Relaxed point defects in Tl2Si2O7 (C2/m)

Each is one defect in a periodic cell, named by the atoms that it adds and removes. Nearby atoms may have rearranged, and its site needn't be the most stable one. Unless it was free, the lattice is the bulk crystal's, which may come from another functional.

One O vacancy (O41Si12Tl12, charge +2), loosely relaxed in r2SCAN:
65
Lattice="2.1153 0 -9.241 1.0577 -8.8351 -4.6205 -10.3561 -4.4175 -0.0017" pbc="T T T"
O -5.622 -11.88 -12.907
O -2.392 -10.217 -12.854
O 0.401 -8.834 -12.546
Si -2.678 -8.858 -12
O -4.136 -8.838 -11.304
Si -5.781 -8.909 -11.176
Si 0.15 -8.838 -10.954
O -1.559 -8.837 -10.756
O 1.628 -4.487 -10.523
O -6.216 -7.544 -10.384
O -6.163 -10.236 -10.312
O -2.695 -5.813 -10.321
O 0.546 -7.462 -10.208
Tl -4.742 -6.28 -9.495
Tl -8.226 -7.079 -9.253
Tl -4.823 -11.529 -9.241
Tl 2.099 -6.172 -9.234
Tl -1.305 -1.723 -9.246
Tl -1.385 -6.973 -8.993
O -6.67 -5.793 -8.278
O -6.886 -11.892 -8.193
O -3.435 -10.142 -8.204
O -3.432 -7.438 -8.167
O 0.036 -3.014 -8.176
O 0.087 -5.706 -8.107
O -7.755 -8.765 -7.965
O -0.86 -8.832 -7.891
O -4.568 -4.412 -7.732
Si -6.277 -4.414 -7.535
Si -3.758 -8.808 -7.306
Si -0.347 -4.342 -7.312
O -1.992 -4.411 -7.185
O -5.325 -8.826 -6.916
O 1.586 -8.832 -6.931
Si -6.914 -8.766 -6.586
Si 0.029 -8.829 -6.515
Si -3.449 -4.393 -6.488
O -2.888 -8.832 -5.933
O -6.529 -4.415 -5.943
O 0.357 -4.349 -5.856
O -7.295 -10.14 -5.784
O -0.307 -7.472 -5.67
O -7.257 -7.44 -5.704
O -3.724 -5.729 -5.608
O -3.736 -3.035 -5.633
O -0.509 -1.375 -5.586
Tl -5.796 -11.396 -4.886
Tl -9.285 -10.58 -4.631
Tl -2.371 -7.106 -4.602
Tl -5.873 -6.144 -4.646
Tl 1.041 -2.672 -4.616
Tl -2.447 -1.856 -4.362
O -4.52 -7.522 -3.641
O -7.939 -5.775 -3.581
O -0.987 -5.811 -3.543
O -0.948 -3.109 -3.461
O -8.6 -8.903 -3.392
O -5.353 -4.42 -3.315
Si -1.329 -4.485 -2.66
Si -8.271 -4.421 -2.731
O -2.917 -4.424 -2.329
Si -4.485 -4.444 -1.94
O -7.38 -4.422 -1.357
O -4.809 -3.108 -1.044
O -1.355 -1.356 -1.05

One Si vacancy (O42Si11Tl12, charge -4), loosely relaxed in r2SCAN:
65
Lattice="2.1153 0 -9.241 1.0577 -8.8351 -4.6205 -10.3561 -4.4175 -0.0017" pbc="T T T"
O -2.272 -10.151 -12.84
O -5.346 -11.472 -12.461
O 0.44 -8.805 -12.519
Si -2.659 -8.822 -11.978
O -4.25 -8.764 -11.705
Si -5.781 -8.739 -11.188
O -7.768 -12.387 -11.021
Si 1.092 -8.564 -11.02
O -1.911 -8.83 -10.553
O 1.479 -4.381 -10.54
O -6.121 -7.352 -10.439
O -2.808 -5.779 -10.421
O 0.309 -7.298 -10.279
O -6.077 -9.939 -10.119
Tl -4.926 -11.684 -9.738
Tl 2.077 -6.264 -9.402
Tl 2.109 -2.734 -9.229
Tl -1.323 -1.76 -9.229
Tl -1.574 -6.995 -9.149
Tl -5.105 -6.068 -8.968
O -6.863 -11.941 -8.266
O -3.473 -10.254 -8.268
O -3.566 -7.568 -8.21
O -7.061 -5.874 -8.156
O -0.138 -5.734 -8.104
O -3.866 -4.522 -8.085
O -0.053 -3.076 -8.098
O -7.787 -9.004 -7.974
O -0.88 -8.773 -7.888
Si -3.803 -8.958 -7.364
Si -0.398 -4.419 -7.188
O -5.365 -8.971 -6.929
Si -6.957 -9.001 -6.58
Si 0.045 -8.87 -6.558
O -1.893 -4.322 -6.609
Si -3.597 -4.475 -6.454
O -5.497 -4.648 -6.165
O -2.938 -8.918 -5.97
O 0.604 -4.465 -5.905
O -7.281 -10.359 -5.768
O -7.199 -7.666 -5.652
O -3.564 -5.931 -5.663
O -3.756 -2.994 -5.717
O -0.156 -7.548 -5.607
O -0.225 -1.132 -5.573
Tl -5.794 -6.215 -4.729
Tl 1.064 -2.717 -4.71
Tl -5.821 -11.575 -4.6
Tl -2.257 -7.168 -4.615
Tl -2.44 -1.692 -4.613
Tl -9.14 -10.815 -4.278
O -7.888 -5.775 -3.709
O -4.401 -7.497 -3.602
O -0.958 -5.731 -3.559
O -1.04 -3.039 -3.596
O -5.435 -4.407 -3.376
O -8.856 -8.803 -3.251
Si -8.229 -4.457 -2.785
Si -1.39 -4.389 -2.744
O -2.989 -4.406 -2.453
O 0.525 -0.123 -2.444
Si -4.574 -4.429 -2.01
O -7.475 -4.45 -1.356
O -4.841 -3.083 -1.103
O -1.427 -1.385 -1.121

One Si vacancy (O42Si11Tl12, charge -3, atomic moments summing to 0.9 μB), loosely relaxed in r2SCAN:
65
Lattice="2.1153 0 -9.241 1.0577 -8.8351 -4.6205 -10.3561 -4.4175 -0.0017" pbc="T T T"
O -2.275 -10.135 -12.858
O 0.318 -8.76 -12.536
O -5.21 -11.558 -12.355
Si -2.676 -8.8 -12.001
O -4.259 -8.839 -11.674
O 2.589 -7.977 -11.318
Si -5.801 -8.812 -11.183
Si 1.099 -8.57 -11.103
O -1.897 -8.78 -10.579
O -6.154 -7.387 -10.512
O 1.505 -4.393 -10.542
O -2.802 -5.771 -10.392
O 0.411 -7.327 -10.236
O -6.108 -9.99 -10.095
Tl -4.783 -11.551 -9.46
Tl 2.049 -6.231 -9.313
Tl -8.237 -7.16 -9.222
Tl -1.542 -6.995 -9.153
Tl -1.314 -1.719 -9.235
Tl -5.065 -6.09 -9.077
O -6.904 -11.982 -8.291
O -3.403 -10.222 -8.236
O -3.59 -7.552 -8.212
O -7.006 -5.853 -8.215
O -0.059 -3.082 -8.153
O -0.11 -5.739 -8.113
O -3.924 -4.461 -8.112
O -7.761 -9.018 -7.921
O -0.876 -8.752 -7.876
Si -3.805 -8.927 -7.347
Si -0.381 -4.406 -7.215
O -5.357 -9.069 -6.895
O -1.895 -4.363 -6.666
Si -6.95 -9.042 -6.517
Si 0.029 -8.87 -6.527
Si -3.581 -4.383 -6.512
O -5.612 -4.423 -6.179
O -2.927 -8.849 -5.969
O 0.604 -4.429 -5.939
O -7.171 -7.666 -5.652
O -3.7 -5.821 -5.693
O -3.691 -2.944 -5.706
O -7.299 -10.364 -5.638
O -0.164 -7.563 -5.552
O -0.14 -1.127 -5.629
Tl -5.855 -6.138 -4.819
Tl -5.754 -11.558 -4.703
Tl -9.271 -7.225 -4.686
Tl -2.322 -1.637 -4.669
Tl -2.361 -7.098 -4.648
Tl -9.284 -11.137 -3.916
O -7.921 -5.804 -3.727
O -4.482 -7.463 -3.637
O -1.036 -5.739 -3.562
O -1.015 -3.038 -3.586
O -5.42 -4.418 -3.369
O -8.846 -9.006 -3.262
Si -8.27 -4.489 -2.796
Si -1.391 -4.383 -2.733
O -2.982 -4.399 -2.43
O 0.507 -0.155 -2.414
Si -4.556 -4.434 -1.997
O -7.461 -4.456 -1.398
O -4.818 -3.065 -1.133
O -1.441 -1.398 -1.112

One Tl vacancy (O42Si12Tl11, charge -3), loosely relaxed in r2SCAN:
65
Lattice="2.1153 0 -9.241 1.0577 -8.8351 -4.6205 -10.3561 -4.4175 -0.0017" pbc="T T T"
O -2.459 -10.178 -12.759
O -5.793 -11.884 -12.657
O 0.286 -8.904 -12.527
Si -2.695 -8.815 -11.924
O -4.223 -8.732 -11.388
Si 1.126 -8.947 -11.131
Si -5.831 -8.807 -11.13
O -1.766 -8.843 -10.588
O 1.607 -4.397 -10.558
O -6.178 -7.451 -10.265
O -2.634 -5.668 -10.296
O -6.111 -10.116 -10.17
O 0.854 -7.63 -10.195
Tl -1.227 -7.098 -9.346
Tl -4.752 -6.165 -9.254
Tl -4.791 -11.541 -9.238
Tl -8.209 -10.545 -9.234
Tl 2.082 -2.62 -9.242
Tl -1.455 -1.737 -9.242
O -6.907 -12.05 -8.328
O -3.21 -7.42 -8.27
O 0.047 -5.708 -8.305
O -3.422 -10.132 -8.235
O -6.825 -5.77 -8.187
O -0.014 -3.039 -8.234
O -7.745 -8.765 -7.963
O -0.856 -8.888 -7.947
O -4.299 -4.458 -7.918
Si -3.686 -8.741 -7.422
Si -0.278 -4.402 -7.35
O -5.271 -8.431 -7.284
Si -7.15 -4.434 -7.299
O -1.871 -4.411 -7.01
O -8.717 -4.566 -6.889
Si -6.745 -8.789 -6.667
Si -0.009 -8.823 -6.552
Si -3.424 -4.451 -6.555
O -6.758 -10.262 -6.081
O 0.565 -4.464 -6.015
O -3.021 -8.827 -5.945
O -6.311 -4.499 -5.89
O -0.334 -7.471 -5.764
O -3.703 -5.793 -5.683
O -3.755 -3.098 -5.682
O -7.116 -7.589 -5.633
O -0.281 -1.45 -5.639
Tl -2.161 -7.103 -4.723
Tl -9.255 -7.372 -4.631
Tl -5.793 -6.178 -4.582
Tl -2.349 -1.769 -4.637
Tl -6.117 -11.501 -4.52
O -1.089 -3.25 -3.661
O -4.456 -7.499 -3.567
O -7.924 -5.857 -3.608
O -8.741 -8.908 -3.252
O -5.225 -4.356 -3.291
O -1.818 -5.843 -3.089
Si -8.287 -4.508 -2.757
Si -1.558 -4.364 -2.566
O 0.499 -0.084 -2.359
O -2.981 -3.82 -1.948
Si -4.551 -4.246 -1.817
O -7.434 -4.48 -1.377
O -1.413 -1.342 -1.073
O -5.1 -2.978 -0.954

One Tl vacancy (O42Si12Tl11, charge -2, atomic moments summing to 0.9 μB), loosely relaxed in r2SCAN:
65
Lattice="2.1153 0 -9.241 1.0577 -8.8351 -4.6205 -10.3561 -4.4175 -0.0017" pbc="T T T"
O -2.424 -10.2 -12.756
O -5.763 -11.899 -12.658
O 0.281 -8.93 -12.535
Si -2.705 -8.844 -11.924
O -4.25 -8.782 -11.424
Si 1.135 -8.983 -11.152
Si -5.859 -8.807 -11.159
O -1.789 -8.89 -10.578
O 1.612 -4.366 -10.53
O -6.186 -7.469 -10.252
O -2.605 -5.671 -10.309
O -6.175 -10.133 -10.23
O 0.838 -7.698 -10.186
Tl -1.278 -7.164 -9.359
Tl -4.802 -11.534 -9.266
Tl 2.128 -6.156 -9.311
Tl -4.742 -6.139 -9.276
Tl 2.105 -2.59 -9.252
Tl -1.464 -1.708 -9.299
O 0.023 -5.748 -8.384
O -6.888 -11.936 -8.252
O -3.474 -10.139 -8.254
O -3.289 -7.444 -8.283
O -0.058 -3.073 -8.329
O -6.798 -5.784 -8.175
O -0.853 -8.902 -7.96
O -4.15 -4.466 -7.918
O -7.915 -8.761 -7.81
Si -0.271 -4.433 -7.475
Si -3.777 -8.759 -7.433
O -5.376 -8.505 -7.293
Si -7.139 -4.438 -7.294
O 1.557 -8.833 -6.974
O -8.71 -4.574 -6.911
O -1.745 -4.479 -6.809
Si -6.81 -8.786 -6.558
Si -0.011 -8.782 -6.558
Si -3.36 -4.477 -6.509
O 0.781 -4.445 -6.207
O -3.079 -8.821 -5.972
O -6.865 -10.213 -5.9
O -6.303 -4.486 -5.884
O -0.397 -7.419 -5.814
O -3.708 -5.81 -5.655
O -3.715 -3.121 -5.659
O -0.253 -1.519 -5.684
O -7.143 -7.514 -5.598
Tl -2.202 -7.127 -4.698
Tl -9.241 -7.26 -4.571
Tl -2.363 -1.788 -4.602
Tl -6.059 -11.511 -4.473
Tl -5.778 -6.161 -4.54
O -1.032 -3.253 -3.681
O -7.909 -5.762 -3.577
O -4.457 -7.518 -3.546
O -8.777 -8.857 -3.291
O -5.248 -4.359 -3.293
O -1.688 -5.865 -3.088
Si -8.281 -4.425 -2.718
Si -1.511 -4.37 -2.584
O -2.962 -3.822 -2.038
Si -4.525 -4.253 -1.844
O -7.438 -4.441 -1.331
O -1.394 -1.298 -1.061
O -5.073 -2.988 -0.977

One interstitial O atom (O43Si12Tl12, charge -2), loosely relaxed in r2SCAN:
67
Lattice="2.1153 0 -9.241 1.0577 -8.8351 -4.6205 -10.3561 -4.4175 -0.0017" pbc="T T T"
O -5.816 -11.888 -12.809
O -2.336 -10.211 -12.813
O 0.229 -8.889 -12.559
Si -2.672 -8.899 -11.925
O -4.223 -8.901 -11.447
Si 1.082 -8.894 -11.176
Si -5.806 -8.816 -11.141
O -1.799 -8.895 -10.555
O 1.508 -4.345 -10.573
O -6.2 -10.166 -10.308
O 0.811 -7.56 -10.271
O -6.138 -7.478 -10.272
O -2.802 -5.726 -10.303
Tl -1.341 -7.049 -9.42
Tl -8.228 -7.077 -9.257
Tl -4.748 -6.073 -9.282
Tl 2.084 -6.091 -9.309
Tl -4.788 -11.491 -9.24
O -0.001 -5.71 -8.275
O -6.845 -11.83 -8.23
O -3.525 -10.037 -8.212
O -3.41 -7.379 -8.155
O -6.832 -5.746 -8.218
O 0.037 -3.019 -8.224
O -7.691 -8.809 -7.935
O -0.877 -8.743 -7.928
O -4.336 -4.399 -7.838
Si -0.305 -4.378 -7.369
Si -3.767 -8.704 -7.298
Si -7.187 -4.413 -7.341
O 1.556 -8.666 -7.068
O 1.591 -0.062 -6.986
O -1.868 -4.364 -6.934
O -5.323 -8.701 -6.841
Si 0.015 -8.701 -6.569
Si -6.906 -8.774 -6.509
Si -3.43 -4.389 -6.495
O 0.604 -4.403 -6.03
O -2.891 -8.745 -5.928
O -6.379 -4.408 -5.928
O -7.251 -7.418 -5.658
O -0.337 -7.381 -5.7
O -0.321 -1.369 -5.666
O -7.216 -10.125 -5.649
O -3.732 -5.725 -5.597
O -3.769 -3.03 -5.637
Tl -5.82 -11.507 -4.613
Tl -5.837 -6.105 -4.553
Tl 1.041 -6.088 -4.598
Tl 1.028 -2.675 -4.623
Tl -2.388 -7.037 -4.427
Tl -2.443 -1.753 -4.409
O -0.984 -3.204 -3.742
O -4.543 -7.564 -3.593
O -7.932 -5.696 -3.568
O -0.902 -5.715 -3.573
O -8.691 -8.773 -3.316
O -5.235 -4.356 -3.296
Si -1.606 -4.383 -2.662
Si -8.271 -4.329 -2.743
O -2.918 -5.466 -2.332
O -2.92 -3.237 -2.309
Si -4.23 -4.385 -1.975
O -7.515 -4.341 -1.318
O -1.257 -1.206 -1.046
O -4.871 -3.212 -0.89
Tl -3.405 -1.756 -0.226

One interstitial O atom (O43Si12Tl12, charge -1, atomic moments summing to 0.9 μB), loosely relaxed in r2SCAN:
67
Lattice="2.1153 0 -9.241 1.0577 -8.8351 -4.6205 -10.3561 -4.4175 -0.0017" pbc="T T T"
O -2.325 -10.205 -12.856
O -5.837 -11.894 -12.808
O 0.229 -8.86 -12.525
Si -2.691 -8.88 -11.968
O -4.25 -8.927 -11.52
Si -5.825 -8.805 -11.165
Si 1.082 -8.878 -11.142
O -1.822 -8.856 -10.594
O 1.501 -4.351 -10.555
O -2.847 -5.8 -10.364
O -6.222 -10.161 -10.343
O -6.133 -7.474 -10.282
O 0.802 -7.55 -10.238
Tl -1.35 -7.045 -9.379
Tl -4.794 -11.47 -9.264
Tl -4.763 -6.093 -9.273
Tl 2.094 -6.093 -9.277
Tl -8.22 -7.077 -9.246
O -0.003 -5.694 -8.267
O -6.818 -11.808 -8.216
O -3.531 -10.045 -8.216
O -6.825 -5.746 -8.212
O 0.062 -2.999 -8.186
O -3.394 -7.381 -8.147
O -7.692 -8.809 -7.926
O -0.863 -8.765 -7.93
O -4.311 -4.398 -7.871
Si -0.304 -4.365 -7.356
Si -3.761 -8.715 -7.297
Si -7.196 -4.417 -7.332
O 1.576 -8.634 -7.047
O -8.766 -4.517 -6.942
O -1.864 -4.348 -6.928
O -5.314 -8.683 -6.84
Si 0.029 -8.71 -6.568
Si -6.896 -8.766 -6.506
Si -3.426 -4.371 -6.506
O 0.589 -4.397 -5.999
O -2.875 -8.773 -5.931
O -6.365 -4.394 -5.934
O -7.259 -7.407 -5.666
O -0.343 -7.387 -5.703
O -3.794 -2.999 -5.683
O -7.202 -10.113 -5.633
O -3.726 -5.698 -5.598
O -0.343 -1.363 -5.623
Tl -5.841 -11.505 -4.589
Tl -5.842 -6.094 -4.574
Tl 1.049 -6.095 -4.605
Tl 1.052 -2.655 -4.641
Tl -2.383 -7.04 -4.478
Tl -2.476 -1.706 -4.486
O -1.168 -3.302 -3.78
O -4.544 -7.555 -3.638
O -7.929 -5.681 -3.552
O -0.875 -5.782 -3.513
O -8.757 -8.73 -3.323
O -5.238 -4.349 -3.311
Si -8.252 -4.307 -2.731
Si -1.581 -4.469 -2.638
O -2.924 -5.466 -2.326
O -2.923 -3.188 -2.303
Si -4.266 -4.472 -1.993
O -7.461 -4.312 -1.314
O -1.235 -1.217 -1.047
O -4.688 -3.321 -0.837
Tl -3.365 -1.714 -0.153

One interstitial Si atom (O42Si13Tl12, charge +4), loosely relaxed in r2SCAN:
67
Lattice="2.1153 0 -9.241 1.0577 -8.8351 -4.6205 -10.3561 -4.4175 -0.0017" pbc="T T T"
Tl -3.763 -11.358 -13.62
O -5.739 -11.878 -12.719
O -2.3 -10.204 -12.582
O 0.245 -8.945 -12.436
Si -2.746 -8.737 -11.991
O -4.363 -8.731 -11.802
Si -5.895 -8.674 -11.263
Si 1.15 -8.828 -11.096
O 1.408 -4.379 -10.551
O -2.021 -8.598 -10.54
O -6.239 -10.032 -10.409
O 0.742 -7.476 -10.282
O -6.171 -7.353 -10.336
O -3.007 -5.825 -10.29
Tl -4.916 -11.267 -9.323
Tl -1.288 -10.269 -9.293
Tl -8.206 -7.053 -9.277
Tl -1.346 -6.93 -9.297
Tl 2.06 -6.108 -9.284
Tl -1.254 -1.803 -9.215
Tl -4.841 -6.314 -9.001
O -6.853 -11.864 -8.337
O -3.368 -10.133 -8.243
O -0.001 -5.689 -8.229
O -6.812 -5.745 -8.15
O 0.178 -2.964 -8.141
O -7.748 -8.856 -7.976
O -0.681 -8.713 -7.952
O -3.303 -7.391 -7.941
O -4.331 -4.434 -7.798
Si -0.251 -4.337 -7.36
Si -3.691 -8.842 -7.274
Si -7.12 -4.413 -7.247
O -1.852 -4.163 -7.106
O -5.295 -8.859 -7.016
O -8.687 -4.455 -6.827
Si -6.863 -8.89 -6.617
Si 0.147 -8.844 -6.56
Si -3.331 -4.318 -6.565
O -2.891 -8.947 -5.866
O -6.236 -4.413 -5.851
O 0.479 -4.426 -5.923
O -7.212 -7.534 -5.773
O -7.182 -10.229 -5.716
O -0.202 -7.535 -5.663
O -0.281 -1.318 -5.541
O -3.707 -3.173 -5.369
O -3.39 -5.452 -5.288
Tl -9.18 -7.089 -4.787
Tl -9.183 -10.562 -4.681
Tl -5.902 -6.236 -4.669
Tl -2.173 -7.298 -4.57
Si -3.408 -4.326 -3.962
O -4.468 -7.512 -3.777
O -7.825 -5.722 -3.653
O -1.897 -3.529 -3.725
O -0.691 -6.021 -3.512
O -9.004 -8.651 -3.31
O -4.977 -4.164 -3.321
Si -8.174 -4.363 -2.824
O -2.937 -5.312 -2.667
Si -1.354 -4.79 -2.693
O -9.646 -4.417 -2.195
Si -5.366 -4.362 -1.687
O -7.039 -4.265 -1.611
O -1.308 -1.409 -1.189
O -4.909 -3.064 -0.87

One interstitial Tl atom (O42Si12Tl13, charge +3), loosely relaxed in r2SCAN:
67
Lattice="2.1153 0 -9.241 1.0577 -8.8351 -4.6205 -10.3561 -4.4175 -0.0017" pbc="T T T"
O -5.922 -11.879 -12.755
O -2.41 -10.17 -12.818
O 0.273 -8.858 -12.603
Si -2.677 -8.811 -11.958
O -4.216 -8.769 -11.462
Si -5.795 -8.816 -11.194
Si 1.04 -8.798 -11.181
O -1.736 -8.798 -10.629
O 1.585 -4.271 -10.576
O -6.18 -10.147 -10.354
O 0.768 -7.439 -10.356
O -6.244 -7.452 -10.332
O -2.844 -5.834 -10.307
Tl -4.77 -11.464 -9.282
Tl -1.381 -7.076 -9.271
Tl 2.12 -6.114 -9.329
Tl -4.807 -6.15 -9.219
Tl -1.458 -1.726 -9.23
Tl 2.006 -2.661 -8.913
O 0.028 -5.716 -8.32
O -6.789 -11.753 -8.226
O -3.35 -10.23 -8.199
O -3.461 -7.521 -8.189
O -6.854 -5.754 -8.184
O -0.017 -2.999 -8.099
O -7.736 -8.893 -7.874
O -0.83 -8.781 -7.945
O -4.441 -4.428 -7.876
Si -0.38 -4.459 -7.383
Si -3.699 -8.884 -7.335
Si -7.209 -4.411 -7.299
O -1.958 -4.447 -7.106
O 1.594 -8.596 -7.041
O -5.258 -9.057 -6.925
O 1.57 -0.234 -6.89
Si 0.021 -8.673 -6.57
Si -3.482 -4.414 -6.564
Si -6.803 -8.968 -6.546
O -2.814 -8.86 -5.969
O 0.434 -4.434 -5.972
O -6.413 -4.421 -5.882
O -7.02 -7.506 -5.765
O -3.743 -5.745 -5.655
O -3.786 -3.057 -5.712
O -7.269 -10.183 -5.586
O -0.332 -7.402 -5.644
O -0.344 -1.286 -5.593
Tl -9.005 -6.914 -5.539
Tl -2.466 -1.69 -4.673
Tl -5.91 -11.535 -4.558
Tl -2.386 -7.098 -4.645
Tl -5.736 -6.083 -4.589
Tl 1.016 -6.049 -4.541
O -4.458 -7.487 -3.615
O -8.1 -5.674 -3.604
O -1.215 -3.136 -3.573
O -1.026 -5.791 -3.507
O -8.738 -8.632 -3.358
O -5.428 -4.369 -3.263
Si -8.209 -4.235 -2.747
Si -1.486 -4.491 -2.649
Tl 0.517 -2.267 -2.637
O -3.019 -4.594 -2.223
Si -4.592 -4.455 -1.871
O -7.455 -4.384 -1.328
O -1.102 -1.329 -1.207
O -4.864 -3.125 -0.969

One interstitial Tl atom (O42Si12Tl13, charge +1), loosely relaxed in r2SCAN:
67
Lattice="2.1153 0 -9.241 1.0577 -8.8351 -4.6205 -10.3561 -4.4175 -0.0017" pbc="T T T"
O -2.38 -10.126 -12.852
O -5.895 -11.907 -12.806
O 0.269 -8.799 -12.616
Si -2.678 -8.79 -11.964
O -4.205 -8.785 -11.437
Si -5.799 -8.832 -11.192
Si 1.036 -8.814 -11.193
O -1.745 -8.769 -10.626
O 1.569 -4.288 -10.637
O -6.182 -10.18 -10.365
O -6.24 -7.508 -10.305
O 0.776 -7.519 -10.253
O -2.968 -5.89 -10.303
Tl -4.755 -11.451 -9.268
Tl -1.388 -7.045 -9.262
Tl 2.12 -6.109 -9.329
Tl -1.373 -1.693 -9.253
Tl -4.867 -6.174 -9.236
Tl 2.035 -2.656 -9.009
O 0.021 -5.726 -8.264
O -6.763 -11.701 -8.196
O -3.334 -10.181 -8.22
O -3.429 -7.474 -8.159
O -6.861 -5.75 -8.181
O 0.009 -3.03 -8.179
O -7.761 -8.872 -7.894
O -0.785 -8.786 -7.939
O -4.383 -4.444 -7.927
Si -3.702 -8.85 -7.353
Si -0.354 -4.423 -7.363
Si -7.206 -4.402 -7.302
O -8.707 -12.933 -6.977
O -5.282 -9.014 -7.031
O -1.931 -4.391 -7.043
O -8.777 -4.599 -6.875
Si -6.812 -8.924 -6.57
Si 0.064 -8.64 -6.563
Si -3.486 -4.373 -6.575
O -2.885 -8.832 -5.952
O 0.475 -4.39 -5.966
O -6.363 -4.386 -5.92
O -6.997 -7.467 -5.801
O -3.846 -2.975 -5.823
O -0.408 -1.366 -5.761
O -0.342 -7.315 -5.72
O -7.224 -10.16 -5.615
O -3.758 -5.687 -5.644
Tl -8.975 -6.907 -5.262
Tl -2.4 -7.062 -4.681
Tl -2.454 -1.691 -4.71
Tl -5.874 -11.518 -4.563
Tl 1.023 -6.059 -4.562
Tl -5.766 -6.03 -4.53
O -7.84 -5.558 -3.654
O -1.751 -3.436 -3.675
O -4.47 -7.462 -3.612
O -8.664 -8.763 -3.385
O -1.019 -5.943 -3.398
O -5.182 -4.306 -3.278
Tl 0.225 -2.328 -2.81
Si -8.171 -4.222 -2.749
Si -1.608 -4.638 -2.614
O -3.005 -4.951 -1.886
Si -4.573 -4.516 -1.796
O -7.367 -4.341 -1.352
O -1.212 -1.197 -1.061
O -4.779 -3.16 -0.921

One interstitial Tl atom (O42Si12Tl13, charge +2, atomic moments summing to 0.9 μB), loosely relaxed in r2SCAN:
67
Lattice="2.1153 0 -9.241 1.0577 -8.8351 -4.6205 -10.3561 -4.4175 -0.0017" pbc="T T T"
O -5.898 -11.893 -12.782
O -2.379 -10.159 -12.838
O 0.273 -8.824 -12.611
Si -2.672 -8.812 -11.968
O -4.207 -8.815 -11.462
Si -5.79 -8.847 -11.192
Si 1.035 -8.794 -11.187
O -1.741 -8.788 -10.631
O 1.579 -4.286 -10.589
O -6.188 -10.185 -10.368
O -6.222 -7.503 -10.31
O 0.759 -7.462 -10.313
O -2.896 -5.853 -10.299
Tl -4.769 -11.458 -9.275
Tl -1.388 -7.068 -9.265
Tl 2.115 -6.119 -9.319
Tl -1.4 -1.705 -9.258
Tl -4.84 -6.165 -9.226
Tl 2.011 -2.658 -8.953
O 0.009 -5.708 -8.305
O -6.772 -11.716 -8.197
O -3.338 -10.215 -8.203
O -3.445 -7.502 -8.179
O -6.868 -5.751 -8.183
O -0.011 -3.005 -8.12
O -7.76 -8.885 -7.879
O -0.816 -8.785 -7.945
O -4.408 -4.442 -7.902
Si -0.376 -4.441 -7.368
Si -3.702 -8.871 -7.348
Si -7.209 -4.404 -7.3
O -1.948 -4.419 -7.052
O -8.745 -12.946 -7.023
O -5.275 -9.038 -7
O 1.573 -0.186 -6.876
Si -6.807 -8.949 -6.561
Si 0.037 -8.656 -6.572
Si -3.492 -4.401 -6.562
O -2.864 -8.841 -5.959
O 0.457 -4.425 -5.97
O -6.385 -4.408 -5.904
O -7.008 -7.489 -5.787
O -3.823 -3.024 -5.756
O -0.351 -7.358 -5.689
O -0.38 -1.309 -5.667
O -7.24 -10.171 -5.597
O -3.76 -5.718 -5.637
Tl -9.003 -6.913 -5.415
Tl -2.398 -7.08 -4.656
Tl -2.46 -1.691 -4.694
Tl -5.884 -11.529 -4.56
Tl -5.772 -6.062 -4.552
Tl 1.024 -6.068 -4.558
O -4.475 -7.48 -3.613
O -7.971 -5.607 -3.629
O -1.389 -3.24 -3.613
O -1.014 -5.859 -3.461
O -8.706 -8.705 -3.367
O -5.35 -4.337 -3.263
Si -8.197 -4.218 -2.741
Tl 0.452 -2.299 -2.694
Si -1.52 -4.551 -2.638
O -3.015 -4.75 -2.116
Si -4.586 -4.48 -1.842
O -7.432 -4.367 -1.326
O -1.168 -1.265 -1.14
O -4.818 -3.138 -0.951

O in place of one Si atom (O43Si11Tl12, charge +2), loosely relaxed in r2SCAN:
66
Lattice="2.1153 0 -9.241 1.0577 -8.8351 -4.6205 -10.3561 -4.4175 -0.0017" pbc="T T T"
O -2.289 -10.173 -12.865
O -5.717 -12.025 -12.745
O 0.311 -8.831 -12.627
Si -2.565 -8.829 -11.978
O 1.713 -8.838 -12.04
O -4.052 -8.795 -11.32
Si -5.687 -8.815 -11.09
Si 0.378 -8.835 -10.915
O -1.432 -8.841 -10.753
O 1.629 -4.467 -10.517
O -2.707 -5.818 -10.366
O -6.09 -10.159 -10.252
O -6.125 -7.469 -10.244
O 0.564 -7.425 -10.131
Tl -1.296 -1.826 -9.386
Tl -4.783 -11.512 -9.28
Tl -4.725 -6.1 -9.304
Tl -8.252 -7.1 -9.176
Tl 2.109 -6.151 -9.22
Tl -1.384 -6.989 -9.047
O -6.858 -11.91 -8.257
O -3.385 -10.173 -8.191
O -3.418 -7.475 -8.169
O -6.775 -5.645 -8.18
O 0.062 -5.69 -8.101
O 0.02 -3.005 -8.132
O -4.216 -4.376 -7.978
O -7.704 -8.817 -7.907
O -0.865 -8.828 -7.877
O -7.214 -4.406 -7.447
Si -3.728 -8.837 -7.31
Si -0.281 -4.349 -7.242
O -5.29 -8.899 -6.891
O -1.847 -4.394 -6.811
Si -3.444 -4.362 -6.556
Si -6.87 -8.866 -6.511
Si 0.051 -8.831 -6.53
O -6.664 -4.433 -6.155
O -2.856 -8.826 -5.931
O 0.596 -4.361 -5.874
O -7.233 -10.224 -5.651
O -7.199 -7.509 -5.663
O -0.261 -7.481 -5.654
O -3.837 -5.721 -5.718
O -3.827 -3.03 -5.68
O -0.481 -1.395 -5.493
Tl -2.36 -6.997 -4.759
Tl -5.757 -11.513 -4.699
Tl -5.835 -6.214 -4.679
Tl -9.291 -7.103 -4.561
Tl -9.294 -10.564 -4.541
Tl -2.431 -1.841 -4.436
O -4.39 -7.496 -3.629
O -7.894 -5.767 -3.61
O -0.995 -5.825 -3.537
O -0.959 -3.133 -3.497
O -5.334 -4.457 -3.419
O -8.584 -8.865 -3.276
Si -8.245 -4.415 -2.751
Si -1.328 -4.481 -2.662
O -9.813 -4.427 -2.36
O -2.916 -4.448 -2.352
Si -4.495 -4.477 -2.006
O -7.374 -4.39 -1.383
O -4.825 -3.108 -1.166
O -1.324 -1.364 -1.053
